Relaxed structures from a DFT study of these cases:
- MoCl5 adsorbed on a full inhibitor layer of acetic acid (bound by AcOH + OH* → C2H3O2* + H2O; 5.7 per nm²) on wurtzite CoO(0001) with 5.7 bridging OH per nm² (a model of cobalt's native oxide)
- the reaction [C2H3O2]* + MoCl5 → Cl* + [C2H3O2]MoCl4* at a full inhibitor layer of acetic acid (bound by AcOH + OH* → C2H3O2* + H2O; 5.7 per nm²) on wurtzite CoO(0001) with 5.7 bridging OH per nm² (a model of cobalt's native oxide)
- the reaction MoCl5 → MoCl4* + Cl* at a full inhibitor layer of acetic acid (bound by AcOH + OH* → C2H3O2* + H2O; 5.7 per nm²) on wurtzite CoO(0001) with 5.7 bridging OH per nm² (a model of cobalt's native oxide)
- MoCl5 adsorbed on a full inhibitor layer of acetic acid (bound by AcOH + OH* → C2H3O2* + H2O; 5.7 per nm²), less one molecule per cell, on wurtzite CoO(0001) with 5.7 bridging OH per nm² (a model of cobalt's native oxide)
- the reaction MoCl5 → MoCl4* + Cl* at a full inhibitor layer of acetic acid (bound by AcOH + OH* → C2H3O2* + H2O; 5.7 per nm²), less one molecule per cell, on wurtzite CoO(0001) with 5.7 bridging OH per nm² (a model of cobalt's native oxide)
- the reaction MoCl5 → MoCl5* (between the inhibitors) at a full inhibitor layer of acetic acid (bound by AcOH + OH* → C2H3O2* + H2O; 5.7 per nm²), less one molecule per cell, on wurtzite CoO(0001) with 5.7 bridging OH per nm² (a model of cobalt's native oxide)
- the reaction [C2H3O2]* + MoCl5 → Cl* + [C2H3O2]MoCl4* at a full inhibitor layer of acetic acid (bound by AcOH + OH* → C2H3O2* + H2O; 5.7 per nm²), less one molecule per cell, on wurtzite CoO(0001) with 5.7 bridging OH per nm² (a model of cobalt's native oxide)

They can include metastable forms and reference structures, such as a clean host or a free molecule. Learned potentials proposed many of the starting structures, and made any amorphous part.

A slab (C14Cl5Co48H30MoO63, net moment 1 μB), relaxed in r2SCAN+rVV10 with the first 40 atoms held:
161
Lattice="12.7368 0 0 -6.3684 11.0304 0 0 0 27.5" pbc="T T F"
H 1.754 0.906 6
H 8.122 0.905 6.001
H 0.161 3.662 6
H 6.529 3.664 6.001
H -1.429 6.42 6.001
H 4.937 6.42 6
H -3.023 9.176 6.001
H 3.343 9.177 6.001
O 1.616 0.841 6.953
O 7.983 0.842 6.953
O 4.662 0.851 7.036
O 11.029 0.853 7.035
O 0.023 3.599 6.952
O 3.07 3.609 7.035
O 6.391 3.6 6.953
O 9.437 3.61 7.036
O -1.568 6.356 6.953
O 1.477 6.366 7.035
O 4.799 6.357 6.953
O 7.845 6.368 7.035
O -3.161 9.113 6.953
O -0.115 9.124 7.035
O 3.206 9.114 6.953
O 6.253 9.125 7.036
Co -0.131 1.685 7.573
Co 6.237 1.686 7.574
Co -1.722 4.443 7.574
Co 4.645 4.444 7.574
Co -3.314 7.199 7.574
Co 3.053 7.201 7.574
Co -4.906 9.958 7.574
Co 1.461 9.959 7.574
Co 3.227 1.888 7.74
Co 9.595 1.89 7.74
Co 1.635 4.645 7.739
Co 8.002 4.647 7.74
Co 0.044 7.403 7.741
Co 6.411 7.405 7.739
Co -1.549 10.16 7.74
Co 4.818 10.162 7.739
O 6.303 1.84 9.531
O -0.057 1.854 9.522
O -1.651 4.613 9.527
O -3.244 7.333 9.537
O -4.767 10.121 9.513
O 1.597 10.141 9.516
O 4.714 4.584 9.555
O 3.132 7.328 9.555
O 3.148 1.843 9.682
O 9.511 1.839 9.676
O 1.565 4.573 9.695
O 7.915 4.574 9.69
O 0.006 7.329 9.678
O 6.312 7.305 9.679
O -1.622 10.077 9.677
O 4.743 10.09 9.668
Co 1.515 0.917 10.194
Co 7.883 0.927 10.222
Co -0.086 3.68 10.218
Co 6.285 3.657 10.245
Co -1.646 6.441 10.21
Co 0.03 9.204 10.241
Co 3.127 9.164 10.236
Co 6.384 9.189 10.207
Co 4.745 0.907 10.29
Co 11.121 0.922 10.281
Co 9.537 3.685 10.315
Co 4.693 6.401 10.276
Co 7.93 6.428 10.326
Co -3.239 9.153 10.253
Co 3.159 3.674 10.369
Co 1.58 6.412 10.375
O 1.482 0.902 12.129
O -1.549 6.475 12.145
O 6.424 9.208 12.132
O 4.668 0.854 12.238
O 11.05 0.884 12.222
O 7.864 0.963 12.164
O 6.315 3.617 12.203
O -0.118 3.659 12.162
O -3.197 9.088 12.202
O 0.094 9.244 12.173
O 3.181 9.159 12.185
O 3.139 3.645 12.349
O 9.535 3.671 12.274
O 1.549 6.37 12.347
O 4.743 6.377 12.251
O 7.891 6.416 12.291
Co -0.09 1.817 12.809
Co -1.579 10.017 12.809
Co -4.738 10.114 12.823
Co 4.807 10.06 12.815
Co 3.061 1.754 12.912
Co 6.264 1.783 12.872
Co 9.47 1.816 12.907
Co 4.763 4.55 12.91
Co 7.902 4.56 12.864
Co -1.63 4.672 12.871
Co -3.174 7.268 12.89
Co -0.008 7.429 12.887
Co 3.175 7.352 12.88
Co 6.309 7.407 12.873
Co 1.656 10.183 12.869
Co 1.464 4.49 12.951
O -0.16 1.994 14.743
O 6.24 7.901 14.744
O -1.346 9.641 14.7
O 5.207 9.902 14.702
O -4.38 10.26 14.722
O 2.843 1.307 14.786
O 9.486 1.309 14.769
O 1.118 3.825 14.837
O 5.158 4.441 14.762
O -1.635 5.088 14.779
O -2.907 6.949 14.788
O 0.023 7.857 14.807
O 1.978 10.4 14.766
O 2.722 5.608 14.935
O 3.218 7.716 14.864
Cl 5.946 1.629 15.122
Cl 8.054 4.292 15.114
C 2.516 0.211 15.325
C 9.023 0.282 15.335
C -0.588 8.847 15.321
C 5.842 8.974 15.285
C 0.401 2.918 15.379
H 2.199 4.882 15.388
C -2.265 6.025 15.361
C 2.843 6.762 15.546
Mo 5.858 3.9 16.256
C 6.112 9.158 16.747
C 2.772 0.073 16.795
C 9.286 0.109 16.799
C -0.433 9.108 16.789
C 0.203 2.985 16.859
C -2.246 6.024 16.862
H -0.112 10.142 16.922
H 3.779 0.427 17.013
C 2.561 6.834 16.999
H 7.027 8.645 17.027
H 3.314 10.138 16.964
H 6.155 10.219 16.985
H -0.534 3.767 17.053
H -3.732 10.074 17.112
H 9.983 0.862 17.156
H -0.186 2.042 17.236
H -2.621 5.064 17.219
H -1.217 6.14 17.211
H 1.598 6.366 17.209
H 0.277 8.428 17.25
H 8.347 0.208 17.344
H 2.085 0.721 17.345
H -2.865 6.825 17.257
H 2.561 7.869 17.327
H 5.293 8.704 17.312
H -1.407 9.008 17.27
H 1.133 3.252 17.359
Cl 3.858 3.409 17.355
Cl 6.055 5.885 17.414
H 3.33 6.265 17.53
Cl 7.185 2.762 17.843

A slab (C14Co48H30O63), relaxed in r2SCAN+rVV10 with the first 40 atoms held:
155
Lattice="12.7368 0 0 -6.3684 11.0304 0 0 0 25" pbc="T T F"
H 1.754 0.906 6.001
H 8.122 0.905 6.001
H 0.161 3.662 6
H 6.529 3.664 6.001
H -1.429 6.42 6.001
H 4.937 6.42 6.001
H -3.023 9.176 6.001
H 3.343 9.177 6.001
O 1.616 0.841 6.953
O 7.983 0.842 6.953
O 4.662 0.851 7.036
O 11.029 0.853 7.035
O 0.023 3.599 6.952
O 3.07 3.609 7.035
O 6.391 3.6 6.953
O 9.437 3.61 7.036
O -1.568 6.356 6.953
O 1.477 6.366 7.035
O 4.799 6.357 6.953
O 7.845 6.368 7.035
O -3.161 9.113 6.953
O -0.115 9.124 7.035
O 3.206 9.114 6.953
O 6.253 9.125 7.036
Co -0.131 1.685 7.573
Co 6.237 1.686 7.574
Co -1.722 4.443 7.574
Co 4.645 4.444 7.574
Co -3.314 7.199 7.574
Co 3.053 7.201 7.574
Co -4.906 9.958 7.574
Co 1.461 9.959 7.574
Co 3.227 1.888 7.74
Co 9.595 1.89 7.74
Co 1.635 4.645 7.739
Co 8.002 4.647 7.74
Co 0.044 7.403 7.741
Co 6.411 7.405 7.739
Co -1.549 10.16 7.74
Co 4.818 10.162 7.739
O -0.056 1.84 9.537
O 6.341 1.776 9.519
O -1.672 4.592 9.535
O 4.724 4.607 9.536
O 3.125 7.342 9.54
O -3.239 7.356 9.531
O -4.754 10.141 9.522
O 1.596 10.092 9.514
O 3.183 1.849 9.696
O 9.541 1.846 9.695
O 1.583 4.561 9.698
O 7.898 4.584 9.668
O -0.021 7.312 9.674
O 6.291 7.35 9.677
O -1.631 10.075 9.683
O 4.77 10.146 9.681
Co 1.537 0.94 10.211
Co 7.928 0.883 10.214
Co 6.283 3.62 10.172
Co -0.084 3.677 10.199
Co -1.67 6.423 10.211
Co 0.011 9.184 10.238
Co 3.167 9.174 10.208
Co 6.397 9.228 10.236
Co 4.774 0.897 10.319
Co 9.494 3.696 10.34
Co 1.576 6.416 10.338
Co 4.683 6.418 10.266
Co 7.915 6.445 10.27
Co -3.242 9.16 10.283
Co 11.132 0.95 10.382
Co 3.196 3.688 10.378
O 6.298 3.432 12.076
O -0.099 3.696 12.147
O 3.297 9.156 12.147
O 7.996 0.771 12.151
O 1.528 0.963 12.157
O -1.605 6.434 12.152
O 4.684 6.403 12.233
O 7.867 6.441 12.209
O -3.2 9.079 12.248
O 0.051 9.191 12.176
O 6.455 9.255 12.172
O 4.726 0.832 12.278
O 9.388 3.723 12.301
O 1.534 6.397 12.306
O 11.079 0.95 12.363
O 3.241 3.701 12.363
Co 6.406 1.666 12.823
Co -1.674 4.614 12.81
Co 6.272 7.41 12.789
Co 1.692 9.999 12.838
Co -4.701 10.171 12.846
Co 3.148 1.812 12.883
Co -0.025 1.892 12.889
Co 9.434 1.859 12.915
Co 1.537 4.527 12.866
Co 4.905 4.575 12.915
Co 7.73 4.59 12.871
Co -3.22 7.242 12.886
Co -0.049 7.375 12.878
Co 3.134 7.367 12.89
Co -1.577 10.008 12.858
Co 4.848 10.098 12.877
O 6.337 4.876 14.226
O 6.725 1.537 14.739
O -1.973 4.784 14.736
O -3.318 6.593 14.747
O 6.184 7.762 14.721
O 3.036 1.387 14.783
O 8.944 1.93 14.807
O 0.08 2.28 14.8
O 1.234 4.217 14.765
H 6.348 5.671 14.775
O -0.389 7.647 14.792
O 2.871 7.701 14.8
O -1.512 9.602 14.77
O 1.891 9.731 14.766
O 5.169 9.772 14.79
O -4.464 10.466 14.764
C 2.495 0.394 15.345
C 7.826 1.672 15.343
C 0.571 3.311 15.345
C -2.762 5.594 15.296
C -1.005 8.601 15.349
C 5.791 8.81 15.319
C 2.396 8.73 15.356
C -3.068 5.337 16.747
C 2.528 0.351 16.847
C 7.793 1.558 16.842
C 0.382 3.47 16.827
C -1.197 8.525 16.839
C 6.096 8.882 16.789
H 9.54 4.266 16.901
H 7.165 8.716 16.924
C 2.455 8.796 16.856
H 0.148 4.511 17.048
H -2.234 8.234 17.024
H 7.009 0.867 17.145
H 8.784 5.887 17.062
H 3.322 9.402 17.127
H 1.529 0.596 17.217
H 3.245 1.068 17.237
H 8.763 1.247 17.224
H -0.403 2.811 17.19
H 1.571 9.295 17.249
H 5.811 9.847 17.2
H -3.6 10.374 17.182
H 7.551 2.542 17.253
H 1.323 3.229 17.325
H -2.215 5.656 17.349
H -0.534 7.786 17.284
H 2.566 7.802 17.284
H 5.566 8.08 17.305
H -1.044 9.506 17.288

A slab (C14Cl5Co48H30MoO63, net moment 1 μB), relaxed in r2SCAN+rVV10 with the first 40 atoms held:
161
Lattice="12.7368 0 0 -6.3684 11.0304 0 0 0 27.5" pbc="T T F"
H 1.754 0.906 6
H 8.122 0.905 6.001
H 0.161 3.662 6
H 6.529 3.664 6.001
H -1.429 6.42 6.001
H 4.937 6.42 6
H -3.023 9.176 6.001
H 3.343 9.177 6.001
O 1.616 0.841 6.953
O 7.983 0.842 6.953
O 4.662 0.851 7.036
O 11.029 0.853 7.035
O 0.023 3.599 6.952
O 3.07 3.609 7.035
O 6.391 3.6 6.953
O 9.437 3.61 7.036
O -1.568 6.356 6.953
O 1.477 6.366 7.035
O 4.799 6.357 6.953
O 7.845 6.368 7.035
O -3.161 9.113 6.953
O -0.115 9.124 7.035
O 3.206 9.114 6.953
O 6.253 9.125 7.036
Co -0.131 1.685 7.573
Co 6.237 1.686 7.574
Co -1.722 4.443 7.574
Co 4.645 4.444 7.574
Co -3.314 7.199 7.574
Co 3.053 7.201 7.574
Co -4.906 9.958 7.574
Co 1.461 9.959 7.574
Co 3.227 1.888 7.74
Co 9.595 1.89 7.74
Co 1.635 4.645 7.739
Co 8.002 4.647 7.74
Co 0.044 7.403 7.741
Co 6.411 7.405 7.739
Co -1.549 10.16 7.74
Co 4.818 10.162 7.739
O -0.089 1.832 9.533
O 6.328 1.843 9.521
O -1.649 4.625 9.533
O 4.748 4.596 9.536
O -3.237 7.337 9.542
O 3.141 7.335 9.512
O -4.827 10.106 9.532
O 1.564 10.105 9.524
O 3.137 1.826 9.677
O 9.519 1.833 9.68
O 1.584 4.515 9.674
O 7.936 4.628 9.674
O -0.055 7.333 9.677
O 6.346 7.347 9.689
O -1.628 10.074 9.681
O 4.746 10.12 9.687
Co 1.495 0.912 10.201
Co 7.896 0.908 10.201
Co -0.093 3.665 10.178
Co 6.337 3.676 10.229
Co 1.564 6.396 10.22
Co 4.717 6.431 10.213
Co -3.269 9.157 10.226
Co 3.134 9.161 10.199
Co 4.757 0.916 10.262
Co 3.211 3.664 10.347
Co 9.514 3.694 10.321
Co -1.68 6.433 10.292
Co -0.001 9.19 10.295
Co 6.344 9.197 10.343
Co 11.102 0.929 10.379
Co 7.944 6.449 10.406
O 7.881 0.829 12.132
O 1.488 0.931 12.139
O 6.443 3.6 12.144
O -0.098 3.661 12.105
O 1.522 6.278 12.146
O 4.666 6.426 12.145
O 3.183 9.012 12.128
O 4.71 0.871 12.21
O 9.531 3.629 12.237
O -3.255 9.149 12.17
O 11.063 0.915 12.341
O 3.286 3.629 12.325
O -1.615 6.439 12.254
O 7.934 6.475 12.323
O 0.036 9.166 12.252
O 6.3 9.199 12.287
Co 6.317 1.798 12.773
Co 1.567 4.442 12.795
Co -1.654 4.586 12.817
Co 4.894 4.617 12.802
Co 3.067 7.239 12.848
Co -1.634 10.045 12.804
Co -4.806 10.134 12.813
Co 1.665 10.056 12.797
Co 3.111 1.755 12.896
Co -0.059 1.871 12.878
Co 0.023 7.31 12.869
Co 4.667 10.066 12.934
Co 9.398 1.798 13.003
Co 6.27 7.291 13
Co -3.204 7.367 13.036
Co 7.938 4.552 13.2
O 6.192 5.373 14.088
O 8.332 2.743 14.47
O 9.07 5.463 14.598
O 5.531 8.233 14.624
Cl 2.996 10.678 14.608
O 6.352 1.768 14.733
O 1.399 4.119 14.691
O 2.742 6.977 14.73
O 0.517 7.31 14.743
O -1.51 9.88 14.728
O -4.636 10.42 14.73
O 2.928 1.298 14.775
O 0.156 2.244 14.769
O -1.611 4.639 14.767
O -2.512 7.875 14.827
H 6.031 5.443 15.033
C 7.408 2.236 15.22
C 2.31 0.349 15.333
C 0.758 3.217 15.312
C -2.676 5.071 15.291
C 1.613 6.997 15.306
C -1.905 8.854 15.351
H 7.691 7.21 15.591
C 5.986 8.507 15.752
C 7.173 7.819 16.329
O 5.441 9.467 16.43
C 7.609 2.244 16.693
H -4.886 8.567 16.737
C 2.24 0.33 16.83
C 0.719 3.332 16.802
C -2.744 5.12 16.783
C 1.571 6.673 16.761
C -1.594 8.777 16.816
H 8.558 1.757 16.933
H -0.722 8.131 16.927
H 7.686 3.279 17.035
H -0.025 4.091 17.05
H 2.385 6.006 17.027
H 0.607 6.246 17.022
H 1.191 0.307 17.134
H 9.049 5.536 17.125
H 6.787 1.746 17.199
H 1.682 3.674 17.176
H 10.129 4.11 17.18
H -1.919 5.73 17.155
H 6.821 7.202 17.161
H -1.345 9.757 17.215
H -3.662 10.448 17.202
H 2.74 1.192 17.26
H 0.409 2.404 17.266
H 1.717 7.596 17.329
H -2.417 8.323 17.367
Cl 10.999 1.074 17.629
Mo 4.546 9.779 18.126
Cl 4.505 7.407 18.407
Cl 2.291 9.917 18.389
Cl 5.843 10.028 19.944

A slab (C14Cl5Co48H30MoO63, net moment 1 μB), relaxed in r2SCAN+rVV10 with the first 40 atoms held:
161
Lattice="12.7368 0 0 -6.3684 11.0304 0 0 0 27.5" pbc="T T F"
H 1.754 0.906 6
H 8.122 0.905 6.001
H 0.161 3.662 6
H 6.529 3.664 6.001
H -1.429 6.42 6.001
H 4.937 6.42 6
H -3.023 9.176 6.001
H 3.343 9.177 6.001
O 1.616 0.841 6.953
O 7.983 0.842 6.953
O 4.662 0.851 7.036
O 11.029 0.853 7.035
O 0.023 3.599 6.952
O 3.07 3.609 7.035
O 6.391 3.6 6.953
O 9.437 3.61 7.036
O -1.568 6.356 6.953
O 1.477 6.366 7.035
O 4.799 6.357 6.953
O 7.845 6.368 7.035
O -3.161 9.113 6.953
O -0.115 9.124 7.035
O 3.206 9.114 6.953
O 6.253 9.125 7.036
Co -0.131 1.685 7.573
Co 6.237 1.686 7.574
Co -1.722 4.443 7.574
Co 4.645 4.444 7.574
Co -3.314 7.199 7.574
Co 3.053 7.201 7.574
Co -4.906 9.958 7.574
Co 1.461 9.959 7.574
Co 3.227 1.888 7.74
Co 9.595 1.89 7.74
Co 1.635 4.645 7.739
Co 8.002 4.647 7.74
Co 0.044 7.403 7.741
Co 6.411 7.405 7.739
Co -1.549 10.16 7.74
Co 4.818 10.162 7.739
O -0.069 1.825 9.524
O 6.337 1.835 9.522
O -1.642 4.614 9.524
O 4.758 4.592 9.531
O -3.233 7.325 9.538
O 3.129 7.336 9.516
O -4.809 10.094 9.538
O 1.555 10.105 9.527
O 3.147 1.84 9.678
O 9.508 1.841 9.679
O 1.602 4.538 9.679
O 7.937 4.632 9.668
O -0.035 7.351 9.672
O 6.354 7.359 9.679
O -1.632 10.064 9.69
O 4.743 10.118 9.686
Co 1.516 0.903 10.194
Co 7.901 0.897 10.226
Co -0.07 3.664 10.153
Co 6.342 3.669 10.228
Co 4.722 6.437 10.187
Co 3.125 9.165 10.211
Co 4.761 0.911 10.255
Co 11.102 0.939 10.35
Co 9.52 3.698 10.319
Co -1.654 6.435 10.264
Co 1.559 6.411 10.268
Co -3.26 9.138 10.266
Co 0 9.194 10.338
Co 6.347 9.207 10.345
Co 3.22 3.677 10.359
Co 7.94 6.455 10.383
O 1.511 0.93 12.132
O -0.056 3.641 12.081
O 6.444 3.611 12.141
O 4.707 6.448 12.113
O 3.174 9.036 12.141
O 7.905 0.833 12.159
O 4.708 0.895 12.204
O 9.51 3.678 12.24
O 1.484 6.294 12.198
O -1.556 6.429 12.195
O -3.25 9.091 12.222
O 11.049 0.958 12.303
O 3.288 3.653 12.336
O 7.912 6.498 12.284
O 0.025 9.199 12.278
O 6.292 9.229 12.289
Co -1.606 4.58 12.739
Co 6.327 1.802 12.763
Co -0.05 1.855 12.849
Co 1.567 4.45 12.821
Co 4.901 4.643 12.805
Co 3.088 7.237 12.8
Co -4.793 10.126 12.812
Co -1.649 10.063 12.79
Co 3.11 1.774 12.89
Co 1.657 10.057 12.883
Co 4.654 10.112 12.894
Co 9.401 1.849 13.009
Co -0.011 7.322 12.996
Co 6.266 7.326 13.012
Co -3.188 7.279 13.05
Co 7.932 4.596 13.179
O 6.203 5.402 14.097
O 8.344 2.845 14.485
O 9.173 5.692 14.504
O -1.76 7.856 14.491
O 1.119 7.797 14.564
Cl 3.084 10.769 14.622
O 6.399 1.788 14.724
O 1.337 4.057 14.701
O -1.609 4.647 14.71
O 3.033 6.683 14.678
O 5.624 8.271 14.674
O -1.501 10.053 14.748
O -4.521 10.426 14.719
O 2.934 1.366 14.78
O 0.096 2.18 14.752
H 5.964 5.484 15.026
C 7.433 2.291 15.221
C -2.635 5.162 15.216
C 1.929 7.02 15.187
C -1.578 8.892 15.223
C 2.385 0.372 15.33
C 0.693 3.149 15.309
H 7.509 6.934 15.8
C 6.101 8.54 15.789
H -4.581 8.548 16.116
C 7.322 7.872 16.32
H 0.517 6.157 16.479
C 1.543 6.521 16.533
O 5.602 9.528 16.476
C 7.631 2.267 16.695
C -2.765 5.14 16.705
C -1.433 8.711 16.7
C 2.337 0.324 16.827
C 0.651 3.235 16.801
H 8.594 1.801 16.925
H 2.214 5.737 16.861
H -0.559 8.088 16.889
H 9.014 5.534 17.035
H 1.292 0.362 17.142
H 7.673 3.293 17.069
H 0.038 4.094 17.077
H 10.106 4.116 17.06
H -1.96 5.737 17.138
H -2.303 8.186 17.099
H 6.826 1.728 17.184
H 0.211 2.345 17.237
H 1.654 3.416 17.188
H 1.592 7.348 17.243
H -1.305 9.668 17.198
H -3.626 10.406 17.178
H 2.892 1.147 17.267
H 7.235 7.722 17.395
Cl 10.946 0.973 17.898
Cl 4.481 7.236 17.977
Mo 4.479 9.634 18.056
Cl 2.203 9.722 18.115
Cl 5.548 9.622 20.033
